Relaxed surfaces of Zr6In2N (Fm-3m)

Miller indices refer to the conventional cell with roughly a = 9.0 Å. A slab's termination, or an adsorbate's site, needn't be the most stable one. Unless it was free, the lattice is the bulk crystal's, which may come from another functional.

A (100) slab with S added as an adsorbate (In4N2SZr12), relaxed in r2SCAN with the first 9 atoms held:
19
Lattice="6.3684 0 0 0 6.3684 0 0 0 21.7777" pbc="T T F"
Zr 3.184 3.184 6.328
Zr 0 0 6.389
In 3.184 0 6.359
In 0 3.184 6.359
N 0 0 8.525
Zr 1.608 1.608 8.525
Zr 4.76 1.608 8.525
Zr 1.608 4.76 8.525
Zr 4.76 4.76 8.525
Zr 0 0 10.789
In 3.184 0 10.778
In 0 3.184 10.822
Zr 3.184 3.184 10.792
Zr 1.614 1.651 13.028
Zr 4.755 1.651 13.028
Zr 1.614 4.717 13.028
Zr 4.755 4.717 13.028
N 3.184 3.184 13.202
S 3.184 0 14.297

A (100) slab with S added as an adsorbate (In4N2SZr12), relaxed in r2SCAN with the first 9 atoms held:
19
Lattice="6.3684 0 0 0 6.3684 0 0 0 21.7777" pbc="T T F"
Zr 3.184 3.184 6.328
Zr 0 0 6.389
In 3.184 0 6.359
In 0 3.184 6.359
N 0 0 8.525
Zr 1.608 1.608 8.525
Zr 4.76 1.608 8.525
Zr 1.608 4.76 8.525
Zr 4.76 4.76 8.525
Zr 3.185 3.185 10.703
Zr 0 0 10.788
In 3.184 0 10.769
In 0 3.184 10.769
Zr 1.661 1.661 12.855
Zr 4.707 1.661 12.855
Zr 1.661 4.707 12.855
Zr 4.707 4.707 12.855
N 3.184 3.184 13.178
S 0 0 13.855
